Relaxed structures from a DFT study of interstitial Li at the I2 stacking fault on (0001) in CdS (P63mc)

They can include metastable forms and reference structures, such as a clean host or a free molecule. Learned potentials proposed many of the starting structures, and made any amorphous part.

A guest at one site (Cd96LiS96, charge +1), relaxed in r2SCAN:
193
Lattice="12.4917 -7.2121 0 0 14.4242 0 -2.082 -1.202 27.0713" pbc="T T T"
Cd 6.265 -3.618 0.001
Cd 10.395 -3.598 0.001
Cd 8.347 -0.011 0.001
Cd 6.261 3.614 0.001
Cd 10.391 3.594 0.001
Cd 0 7.233 0.001
Cd 4.164 7.233 0.001
Cd 8.309 7.201 0.001
Cd 2.082 10.801 0.001
Li 2.082 1.202 1.403
S 6.23 -3.589 2.547
S 10.411 -3.607 2.542
S 8.304 0.004 2.547
S 0.138 0.078 2.517
S 4.027 0.079 2.517
S 2.082 3.447 2.517
S 6.246 3.605 2.542
S 10.427 3.624 2.547
S 0.008 7.188 2.547
S 4.157 7.188 2.547
S 8.352 7.217 2.547
S 2.082 10.818 2.542
Cd 10.451 -6.016 3.356
Cd 4.148 -2.367 3.356
Cd 8.326 -2.404 3.39
Cd 6.205 1.197 3.356
Cd 10.41 1.201 3.369
Cd 0.025 4.774 3.356
Cd 4.14 4.774 3.356
Cd 8.33 4.809 3.39
Cd 2.082 8.411 3.39
Cd 6.246 8.413 3.369
Cd 0.017 12.057 3.356
Cd 2.082 1.201 3.919
S 10.424 -6.017 5.905
S 4.162 -2.389 5.905
S 8.333 -2.408 5.93
S 6.232 1.195 5.905
S 10.41 1.201 5.912
S 0.013 4.798 5.905
S 4.152 4.798 5.905
S 8.323 4.804 5.93
S 2.082 8.42 5.93
S 6.246 8.413 5.912
S 0.002 12.035 5.905
S 2.082 1.201 6.318
Cd 6.241 -3.609 6.755
Cd 10.419 -3.612 6.767
Cd 8.328 0.004 6.755
Cd 6.238 3.601 6.767
Cd 10.415 3.603 6.755
Cd -0.004 7.208 6.755
Cd 4.168 7.209 6.755
Cd 8.328 7.216 6.755
Cd 2.082 10.827 6.767
Cd -0.092 -0.054 6.889
Cd 4.256 -0.054 6.888
Cd 2.082 3.712 6.888
S 6.241 -3.607 9.299
S 10.41 -3.607 9.309
S 8.327 0.003 9.299
S 6.247 3.606 9.309
S 10.415 3.604 9.299
S -0.003 7.207 9.299
S 4.167 7.209 9.299
S 8.329 7.216 9.299
S 2.082 10.818 9.309
S -0.022 -0.014 9.405
S 4.186 -0.013 9.405
S 2.083 3.631 9.405
Cd 8.322 -2.402 10.137
Cd 10.41 1.201 10.141
Cd 8.335 4.811 10.139
Cd 2.082 8.406 10.137
Cd 6.246 8.414 10.141
Cd 10.382 -5.997 10.189
Cd 4.165 -2.435 10.188
Cd 2.082 1.201 10.172
Cd 6.274 1.216 10.186
Cd -0.026 4.823 10.188
Cd 4.191 4.824 10.186
Cd -0.002 11.989 10.189
S 10.401 -6.004 12.726
S 4.16 -2.415 12.725
S 8.321 -2.402 12.685
S 2.082 1.201 12.721
S 6.256 1.209 12.723
S 10.411 1.201 12.688
S -0.011 4.809 12.725
S 4.176 4.812 12.723
S 8.336 4.812 12.687
S 2.081 8.406 12.685
S 6.246 8.414 12.688
S 0.001 12.008 12.726
Cd 8.314 -4.798 13.542
Cd 6.245 -1.202 13.537
Cd 10.394 -1.198 13.54
Cd 4.165 2.404 13.548
Cd 8.342 2.414 13.54
Cd 2.082 6.008 13.537
Cd 6.263 6.016 13.54
Cd 10.411 6.01 13.544
Cd 0.003 9.598 13.542
Cd 4.161 9.599 13.54
Cd 2.081 -1.203 13.552
Cd -0.001 2.402 13.552
S 8.323 -4.806 16.089
S 2.079 -1.203 16.101
S 6.244 -1.202 16.086
S 10.404 -1.202 16.086
S -0.002 2.401 16.101
S 4.165 2.404 16.096
S 8.334 2.407 16.086
S 2.082 6.008 16.086
S 6.252 6.012 16.086
S 10.413 6.011 16.094
S 0.001 9.61 16.089
S 4.162 9.61 16.086
Cd 6.24 -3.605 16.916
Cd 10.406 -3.604 16.918
Cd 0 -0.001 16.935
Cd 4.165 -0.001 16.921
Cd 8.324 0.003 16.915
Cd 2.082 3.606 16.921
Cd 6.25 3.608 16.913
Cd 10.414 3.606 16.92
Cd -0.001 7.206 16.916
Cd 4.165 7.206 16.915
Cd 8.331 7.215 16.92
Cd 2.082 10.813 16.918
S 6.243 -3.606 19.467
S 10.408 -3.605 19.471
S 0 -0.001 19.492
S 4.166 -0.001 19.474
S 8.327 0 19.465
S 2.083 3.607 19.474
S 6.248 3.607 19.465
S 10.41 3.604 19.473
S 0 7.209 19.467
S 4.164 7.21 19.465
S 8.327 7.212 19.473
S 2.083 10.815 19.471
Cd 8.324 -4.806 20.285
Cd 2.089 -1.208 20.29
Cd 6.249 -1.203 20.289
Cd 10.408 -1.199 20.288
Cd -0.001 2.413 20.29
Cd 4.168 2.406 20.284
Cd 8.326 2.402 20.288
Cd 2.083 6.013 20.289
Cd 6.244 6.009 20.288
Cd 10.403 6.005 20.292
Cd 0.001 9.611 20.285
Cd 4.166 9.612 20.288
S 8.324 -4.806 22.842
S 6.253 -1.206 22.844
S 10.409 -1.195 22.843
S 4.169 2.406 22.842
S 8.322 2.399 22.843
S 2.083 6.017 22.844
S 6.24 6.007 22.844
S 0.001 9.611 22.842
S 4.17 9.611 22.843
S 2.097 -1.211 22.857
S 0 2.42 22.857
S 10.396 6.001 22.858
Cd 0.001 -0.001 23.566
Cd 6.243 -3.605 23.669
Cd 10.395 -3.594 23.655
Cd 4.183 0.007 23.654
Cd 8.328 0 23.674
Cd 2.098 3.618 23.654
Cd 6.249 3.607 23.669
Cd 10.407 3.586 23.655
Cd 0 7.208 23.669
Cd 4.165 7.211 23.674
Cd 8.31 7.219 23.655
Cd 2.085 10.798 23.655
S 6.243 -3.605 26.224
S 10.381 -3.586 26.219
S 0 -0.001 26.186
S 4.196 0.014 26.219
S 8.328 -0.001 26.23
S 2.111 3.626 26.219
S 6.249 3.607 26.224
S 10.406 3.57 26.219
S 0 7.208 26.224
S 4.164 7.211 26.23
S 8.296 7.226 26.219
S 2.086 10.782 26.219
Cd 2.168 -1.252 26.95
Cd 0 2.502 26.95
Cd 10.325 5.96 26.95

A guest at one site (Cd96LiS96, charge +1), relaxed in r2SCAN:
193
Lattice="12.4917 -7.2121 0 0 14.4242 0 -2.082 -1.202 27.0713" pbc="T T T"
Cd 6.25 -3.609 0.005
Cd 10.406 -3.604 0.006
Cd 4.165 -0.003 0.001
Cd 8.332 -0.003 -0.003
Cd 2.081 3.608 0.001
Cd 6.251 3.608 0.011
Cd 10.404 3.604 -0.001
Cd 0 7.216 0.005
Cd 4.164 7.217 -0.003
Cd 8.324 7.208 -0.001
Cd 12.49 7.21 0
Cd 2.083 10.813 0.006
S -0.001 -0.001 2.549
S 8.329 -0.002 2.547
S 10.407 3.607 2.549
S 4.164 7.213 2.547
S 8.328 7.208 2.549
S 6.247 -3.607 2.555
S 10.412 -3.606 2.554
S 4.163 -0.003 2.551
S 2.079 3.606 2.551
S 6.248 3.607 2.56
S 0 7.212 2.555
S 2.084 10.819 2.554
Cd 10.409 -6.012 3.373
Cd 4.164 -2.405 3.386
Cd 8.33 -2.403 3.377
Cd 2.082 1.201 3.373
Cd 6.246 1.197 3.373
Cd 10.408 1.204 3.375
Cd 0 4.808 3.386
Cd 4.16 4.81 3.373
Cd 8.33 4.809 3.39
Cd 2.084 8.415 3.377
Cd 6.247 8.41 3.375
Cd -0.001 12.019 3.373
S 10.412 -6.012 5.928
S 4.164 -2.405 5.943
S 8.338 -2.403 5.931
S 2.079 1.2 5.928
S 6.243 1.192 5.928
S 10.403 1.209 5.929
S 0 4.808 5.943
S 4.154 4.81 5.928
S 8.328 4.808 5.945
S 2.089 8.421 5.931
S 6.249 8.404 5.93
S 0 12.022 5.928
Cd 6.256 -3.613 6.731
Cd 6.235 3.599 6.73
Cd 0 7.224 6.731
Cd 10.41 -3.615 6.759
Cd 0 -0.001 6.751
Cd 4.157 0.003 6.759
Cd 8.328 0 6.756
Cd 2.082 3.598 6.758
Cd 10.417 3.609 6.761
Cd 4.164 7.211 6.756
Cd 8.335 7.216 6.761
Cd 2.075 10.822 6.759
S 6.273 -3.623 9.289
S 10.413 -3.625 9.322
S 0 -0.001 9.312
S 4.146 0.006 9.322
S 8.328 0 9.316
S 2.078 3.587 9.322
S 6.218 3.589 9.288
S 10.424 3.618 9.324
S 0 7.243 9.289
S 4.164 7.212 9.316
S 8.346 7.218 9.324
S 2.067 10.83 9.322
Cd 4.188 -2.418 10.053
Cd 8.336 -2.404 10.13
Cd 6.242 1.194 10.13
Cd 10.405 1.208 10.131
Cd 0 4.835 10.052
Cd 4.155 4.808 10.13
Cd 8.303 4.793 10.052
Cd 2.087 8.421 10.13
Cd 6.25 8.406 10.131
Cd 10.427 -6.02 10.168
Cd 2.065 1.192 10.166
Cd 0 12.039 10.168
S 4.304 -2.486 12.623
S 8.187 4.726 12.622
S 0 4.97 12.623
S 8.378 -2.432 12.688
S 6.197 1.172 12.688
S 10.408 1.259 12.688
S 4.114 4.78 12.688
S 6.295 8.384 12.689
S 2.083 8.471 12.688
S 10.499 -6.062 12.755
S 1.993 1.15 12.754
S 0 12.123 12.755
Cd 2.307 -1.332 13.442
Cd 0.001 2.664 13.442
Cd 10.183 5.879 13.442
Cd 8.373 -4.834 13.538
Cd 6.32 -1.217 13.541
Cd 10.385 -1.131 13.542
Cd 8.277 2.346 13.541
Cd 4.119 2.378 13.538
Cd 6.171 5.995 13.541
Cd 2.106 6.082 13.541
Cd 4.214 9.558 13.542
Cd 0 9.667 13.538
Li -0.002 -0.001 14.313
S 2.012 -1.162 16.01
S 0 2.323 16.01
S 10.479 6.05 16.01
S 8.336 -4.814 16.078
S 6.237 -1.203 16.079
S 10.415 -1.21 16.08
S 4.155 2.399 16.078
S 8.331 2.411 16.08
S 2.077 6.002 16.079
S 6.254 6.009 16.08
S 0 9.625 16.078
S 4.16 9.623 16.08
Cd 6.252 -3.61 16.927
Cd 10.428 -3.623 16.904
Cd 4.14 -0.009 16.904
Cd 8.327 -0.001 16.93
Cd 2.063 3.589 16.904
Cd 6.239 3.602 16.927
Cd 10.415 3.63 16.904
Cd 0 7.219 16.927
Cd 4.164 7.211 16.93
Cd 8.351 7.203 16.904
Cd 2.077 10.842 16.904
Cd 0 -0.001 17.162
S 10.419 -3.611 19.446
S 4.156 -0.007 19.446
S 2.073 3.602 19.446
S 10.409 3.615 19.446
S 8.336 7.206 19.446
S 2.083 10.827 19.446
S 6.25 -3.609 19.465
S 8.327 -0.001 19.466
S 6.241 3.603 19.465
S 0 7.217 19.465
S 4.163 7.211 19.466
S 0 -0.001 19.615
Cd 8.335 -4.813 20.301
Cd 6.243 -1.202 20.303
Cd 10.41 -1.205 20.301
Cd 4.156 2.399 20.3
Cd 8.329 2.405 20.302
Cd 2.081 6.007 20.303
Cd 6.248 6.01 20.302
Cd 0 9.624 20.301
Cd 4.162 9.617 20.301
Cd 2.125 -1.227 20.361
Cd 0 2.453 20.361
Cd 10.367 5.985 20.361
S 8.329 -4.809 22.843
S 6.244 -1.201 22.845
S 10.409 -1.205 22.843
S 4.162 2.402 22.843
S 8.33 2.404 22.844
S 2.082 6.007 22.845
S 6.247 6.011 22.844
S 0 9.617 22.843
S 4.162 9.616 22.843
S 2.09 -1.207 22.888
S 0 2.413 22.888
S 10.402 6.005 22.887
Cd 6.245 -3.607 23.684
Cd 10.398 -3.599 23.705
Cd 0 -0.001 23.702
Cd 4.175 0.007 23.707
Cd 8.328 -0.001 23.684
Cd 2.094 3.612 23.707
Cd 6.246 3.605 23.682
Cd 10.41 3.592 23.705
Cd -0.001 7.211 23.684
Cd 4.164 7.212 23.684
Cd 8.316 7.218 23.705
Cd 2.082 10.804 23.705
S 6.245 -3.608 26.231
S 10.406 -3.603 26.246
S 0 0 26.246
S 4.167 0.002 26.248
S 8.329 -0.001 26.231
S 2.086 3.606 26.248
S 6.245 3.605 26.229
S 10.41 3.601 26.246
S -0.001 7.211 26.231
S 4.165 7.212 26.231
S 8.324 7.214 26.246
S 2.083 10.813 26.246

A guest at one site (Cd96LiS96, charge +1), relaxed in r2SCAN:
193
Lattice="12.4917 -7.2121 0 0 14.4242 0 -2.082 -1.202 27.0713" pbc="T T T"
Li 4.164 2.404 1.674
S 6.25 -3.572 2.533
S 10.437 -3.627 2.533
S -0.038 -0.022 2.528
S 8.366 -0.022 2.527
S 4.164 0.089 2.504
S 2.159 3.561 2.504
S 6.169 3.561 2.504
S 10.382 3.585 2.533
S 0.031 7.198 2.533
S 8.296 7.198 2.533
S 4.164 7.256 2.528
S 2.078 10.852 2.533
Cd 10.378 -6.029 3.386
Cd 4.164 -2.382 3.367
Cd 8.36 -2.422 3.386
Cd 10.441 1.183 3.386
Cd 0.019 4.797 3.367
Cd 8.309 4.797 3.367
Cd 2.083 8.451 3.386
Cd 6.245 8.451 3.386
Cd -0.032 12.002 3.386
Cd 1.981 1.144 3.459
Cd 6.347 1.144 3.459
Cd 4.164 4.924 3.459
S 10.404 -6.016 5.923
S 4.163 -2.39 5.903
S 8.335 -2.406 5.923
S 10.415 1.196 5.923
S 0.012 4.801 5.904
S 8.316 4.801 5.904
S 2.084 8.421 5.923
S 6.243 8.422 5.923
S -0.008 12.018 5.923
S 2.074 1.198 5.964
S 6.253 1.197 5.964
S 4.164 4.817 5.965
Cd 6.245 -3.597 6.766
Cd 10.417 -3.611 6.765
Cd -0.022 -0.012 6.791
Cd 4.163 -0.009 6.796
Cd 8.349 -0.012 6.791
Cd 2.074 3.61 6.796
Cd 6.253 3.61 6.795
Cd 10.402 3.601 6.766
Cd 0.007 7.208 6.766
Cd 4.164 7.237 6.791
Cd 8.32 7.208 6.766
Cd 2.082 10.827 6.765
S 6.244 -3.603 9.305
S 10.413 -3.606 9.305
S -0.004 -0.002 9.324
S 4.164 0 9.327
S 8.331 -0.002 9.324
S 2.081 3.606 9.327
S 6.247 3.607 9.326
S 10.406 3.606 9.306
S 0.002 7.209 9.305
S 4.164 7.216 9.325
S 8.326 7.21 9.306
S 2.083 10.821 9.305
Cd 10.404 -6.008 10.153
Cd 4.163 -2.409 10.16
Cd 8.329 -2.41 10.152
Cd 2.078 1.2 10.163
Cd 6.249 1.2 10.163
Cd 10.416 1.203 10.154
Cd -0.005 4.81 10.16
Cd 4.164 4.812 10.163
Cd 8.332 4.811 10.16
Cd 2.077 8.419 10.152
Cd 6.25 8.419 10.154
Cd -0.002 12.014 10.153
S 10.408 -6.008 12.696
S 4.162 -2.406 12.701
S 8.326 -2.405 12.696
S 2.081 1.202 12.705
S 6.246 1.203 12.704
S 10.411 1.203 12.697
S -0.003 4.808 12.701
S 4.165 4.808 12.704
S 8.33 4.81 12.701
S 2.08 8.414 12.696
S 6.247 8.415 12.697
S 0.001 12.018 12.696
Cd 8.328 -4.807 13.538
Cd 2.081 -1.204 13.539
Cd 6.245 -1.203 13.535
Cd 10.406 -1.201 13.535
Cd -0.002 2.404 13.539
Cd 4.163 2.404 13.542
Cd 8.33 2.405 13.536
Cd 2.08 6.01 13.535
Cd 6.248 6.012 13.536
Cd 10.414 6.013 13.534
Cd 0.001 9.616 13.538
Cd 4.163 9.613 13.535
S 8.328 -4.807 16.085
S 2.081 -1.201 16.087
S 6.242 -1.201 16.082
S 10.408 -1.203 16.083
S 0 2.403 16.087
S 4.162 2.403 16.089
S 8.327 2.405 16.084
S 2.081 6.006 16.082
S 6.247 6.009 16.084
S 10.414 6.013 16.081
S 0.001 9.616 16.085
S 4.162 9.615 16.083
Cd 6.244 -3.605 16.911
Cd 10.411 -3.606 16.919
Cd 0.001 0.001 16.923
Cd 4.162 0 16.923
Cd 8.325 0 16.911
Cd 2.081 3.605 16.923
Cd 6.244 3.605 16.919
Cd 10.41 3.609 16.911
Cd 0 7.21 16.911
Cd 4.162 7.21 16.911
Cd 8.33 7.211 16.911
Cd 2.082 10.82 16.919
S 6.244 -3.601 19.463
S 10.413 -3.608 19.472
S 0.003 0.002 19.477
S 4.161 0.001 19.476
S 8.322 -0.002 19.463
S 2.081 3.602 19.476
S 6.242 3.604 19.472
S 10.411 3.611 19.463
S 0.003 7.208 19.463
S 4.159 7.208 19.463
S 8.333 7.21 19.463
S 2.082 10.822 19.472
Cd 8.324 -4.809 20.277
Cd 2.082 -1.201 20.303
Cd 6.242 -1.201 20.296
Cd 10.408 -1.199 20.277
Cd 0.001 2.403 20.304
Cd 4.162 2.403 20.303
Cd 8.331 2.403 20.277
Cd 2.081 6.006 20.296
Cd 6.247 6.013 20.277
Cd 10.413 6.012 20.296
Cd -0.003 9.613 20.276
Cd 4.166 9.613 20.277
S 8.318 -4.81 22.833
S 10.406 -1.193 22.833
S 8.337 2.402 22.833
S 6.249 6.019 22.833
S -0.006 9.608 22.833
S 4.17 9.608 22.833
S 2.082 -1.203 22.867
S 6.238 -1.198 22.855
S 0 2.404 22.867
S 4.164 2.404 22.866
S 2.082 6.001 22.855
S 10.417 6.014 22.855
Cd 10.394 -3.597 23.627
Cd 6.261 3.615 23.626
Cd 2.082 10.799 23.626
Cd 6.243 -3.607 23.66
Cd 0.001 0 23.686
Cd 4.163 0 23.686
Cd 8.326 0.003 23.66
Cd 2.082 3.605 23.686
Cd 10.413 3.605 23.66
Cd -0.002 7.21 23.66
Cd 4.165 7.209 23.66
Cd 8.329 7.215 23.66
S 6.23 -3.598 26.218
S 10.341 -3.567 26.194
S 8.312 0.01 26.218
S 6.314 3.645 26.193
S 10.426 3.614 26.218
S -0.001 7.193 26.218
S 4.165 7.193 26.218
S 8.343 7.222 26.218
S 2.082 10.739 26.193
S 0.03 0.017 26.262
S 4.133 0.017 26.262
S 2.082 3.571 26.263
Cd 2.082 -1.329 26.971
Cd -2.073 -1.197 27.046
Cd 6.236 -1.197 27.046
Cd -0.109 2.466 26.972
Cd 4.273 2.467 26.972
Cd 2.082 5.999 27.046
Cd 8.294 -4.81 27.057
Cd 10.394 -1.173 27.056
Cd 8.361 2.402 27.056
Cd 6.261 6.039 27.056
Cd -0.018 9.588 27.056
Cd 4.182 9.587 27.056

A guest at one site (Cd96LiS96, charge +1), relaxed in r2SCAN:
193
Lattice="12.4917 -7.2121 0 0 14.4242 0 -2.082 -1.202 27.0713" pbc="T T T"
Cd 10.374 -3.585 0.003
Cd 12.455 0.02 0.003
Cd 10.439 3.628 0.003
Cd 8.357 7.232 0.003
Cd 2.079 10.783 0.003
Cd 6.242 10.782 0.003
Cd 4.161 -0.116 0.077
Cd 1.977 3.667 0.076
Cd 6.344 3.667 0.077
S 6.24 -3.612 2.54
S 10.4 -3.598 2.541
S 0.008 0.01 2.52
S 8.312 0.01 2.521
S 10.412 3.614 2.54
S -0.012 7.216 2.541
S 4.16 7.201 2.52
S 8.332 7.216 2.54
S 2.08 10.813 2.54
S 4.16 -0.007 2.581
S 2.071 3.613 2.581
S 6.25 3.613 2.581
Cd 10.413 -6.003 3.383
Cd 4.16 -2.428 3.408
Cd 8.316 -2.397 3.383
Cd 2.071 1.2 3.412
Cd 6.249 1.2 3.412
Cd 10.398 1.209 3.383
Cd -0.025 4.823 3.408
Cd 4.161 4.819 3.412
Cd 8.347 4.823 3.408
Cd 2.078 8.408 3.383
Cd 6.242 8.407 3.382
Cd 0.004 12.027 3.383
S 10.409 -6.006 5.922
S 4.159 -2.404 5.941
S 8.321 -2.397 5.923
S 2.077 1.205 5.943
S 6.241 1.206 5.943
S 10.401 1.206 5.922
S -0.008 4.813 5.941
S 4.159 4.812 5.943
S 8.327 4.814 5.941
S 2.079 8.414 5.922
S 6.24 8.414 5.922
S -0.002 12.027 5.922
Cd 6.245 -3.607 6.771
Cd 10.398 -3.603 6.771
Cd -0.008 0.002 6.779
Cd 4.159 0 6.781
Cd 8.327 0.002 6.779
Cd 2.074 3.611 6.781
Cd 6.244 3.612 6.781
Cd 10.412 3.609 6.771
Cd -0.007 7.221 6.771
Cd 4.159 7.22 6.779
Cd 8.325 7.222 6.771
Cd 2.073 10.817 6.771
S 6.24 -3.603 9.313
S 10.401 -3.601 9.313
S -0.006 0.004 9.319
S 4.157 0.004 9.321
S 8.322 0.005 9.319
S 2.076 3.61 9.321
S 6.242 3.612 9.321
S 10.408 3.61 9.313
S -0.007 7.217 9.313
S 4.159 7.217 9.318
S 8.324 7.22 9.313
S 2.075 10.82 9.314
Cd 4.157 -2.402 10.148
Cd 8.32 -2.4 10.149
Cd -0.009 4.813 10.148
Cd 8.327 4.815 10.146
Cd 2.075 8.417 10.149
Cd 10.404 -6.004 10.151
Cd 2.075 1.206 10.155
Cd 6.24 1.207 10.152
Cd 10.405 1.208 10.151
Cd 4.158 4.812 10.152
Cd 6.242 8.419 10.151
Cd -0.004 12.024 10.152
S 10.405 -6.004 12.699
S 4.155 -2.4 12.696
S 8.317 -2.398 12.697
S 2.075 1.206 12.703
S 6.237 1.207 12.7
S 10.403 1.207 12.698
S -0.008 4.81 12.696
S 4.157 4.81 12.7
S 8.326 4.815 12.694
S 2.075 8.414 12.697
S 6.24 8.418 12.698
S -0.004 12.026 12.699
Cd 8.322 -4.802 13.524
Cd 2.076 -1.198 13.534
Cd 6.235 -1.197 13.53
Cd 10.402 -1.2 13.523
Cd -0.006 2.409 13.534
Cd 4.156 2.408 13.535
Cd 8.32 2.411 13.523
Cd 2.074 6.01 13.53
Cd 6.241 6.012 13.523
Cd 10.406 6.016 13.53
Cd -0.005 9.621 13.524
Cd 4.155 9.62 13.523
S 8.325 -4.803 16.076
S 2.075 -1.196 16.089
S 6.234 -1.197 16.084
S 10.402 -1.204 16.075
S -0.005 2.406 16.089
S 4.153 2.406 16.089
S 8.316 2.41 16.075
S 2.074 6.009 16.084
S 6.238 6.008 16.076
S 10.406 6.016 16.084
S -0.003 9.623 16.077
S 4.152 9.622 16.076
Cd 6.239 -3.606 16.894
Cd 10.405 -3.604 16.912
Cd -0.006 0.004 16.919
Cd 4.155 0.004 16.92
Cd 8.323 0.004 16.893
Cd 2.075 3.608 16.92
Cd 6.236 3.607 16.912
Cd 10.401 3.606 16.894
Cd -0.011 7.218 16.894
Cd 4.159 7.217 16.893
Cd 8.317 7.216 16.894
Cd 2.075 10.825 16.912
S 6.242 -3.612 19.45
S 8.33 0.005 19.449
S 10.4 3.6 19.45
S -0.013 7.222 19.45
S 4.163 7.222 19.449
S 8.312 7.217 19.45
S 10.41 -3.607 19.471
S -0.007 0.002 19.482
S 4.157 0.003 19.483
S 2.075 3.609 19.483
S 6.232 3.605 19.471
S 2.076 10.829 19.471
Cd 6.255 -1.208 20.244
Cd 2.075 6.031 20.243
Cd 10.387 6.004 20.243
Cd 8.322 -4.807 20.276
Cd 2.075 -1.199 20.302
Cd 10.406 -1.199 20.277
Cd -0.006 2.406 20.301
Cd 4.157 2.407 20.301
Cd 8.32 2.404 20.277
Cd 6.236 6.013 20.276
Cd -0.008 9.621 20.276
Cd 4.159 9.621 20.277
S 8.338 -4.815 22.834
S 6.308 -1.238 22.811
S 10.421 -1.209 22.835
S 8.309 2.397 22.835
S 6.225 6.003 22.834
S 10.337 5.973 22.81
S 2.077 6.09 22.81
S -0.005 9.636 22.834
S 4.16 9.635 22.835
S 2.077 -1.167 22.878
S 0.024 2.389 22.877
S 4.13 2.389 22.878
Cd -0.113 -0.061 23.589
Cd 4.267 -0.06 23.59
Cd 2.077 3.732 23.588
Cd 6.256 -3.633 23.672
Cd 10.414 -3.609 23.663
Cd 8.357 0.004 23.672
Cd 6.233 3.603 23.663
Cd 10.391 3.579 23.672
Cd -0.023 7.242 23.672
Cd 4.177 7.241 23.672
Cd 8.29 7.216 23.672
Cd 2.078 10.829 23.663
Li 2.077 1.205 25.366
S 6.21 -3.59 26.221
S 10.367 -3.582 26.216
S 0.073 0.046 26.193
S 4.084 0.046 26.194
S 8.296 0.023 26.221
S 2.078 3.52 26.192
S 6.281 3.63 26.216
S 10.438 3.622 26.221
S -0.008 7.179 26.221
S 4.164 7.179 26.221
S 8.352 7.235 26.221
S 2.079 10.775 26.216
Cd -2.068 -1.189 27.056
Cd 6.225 -1.19 27.057
Cd 2.078 5.991 27.056
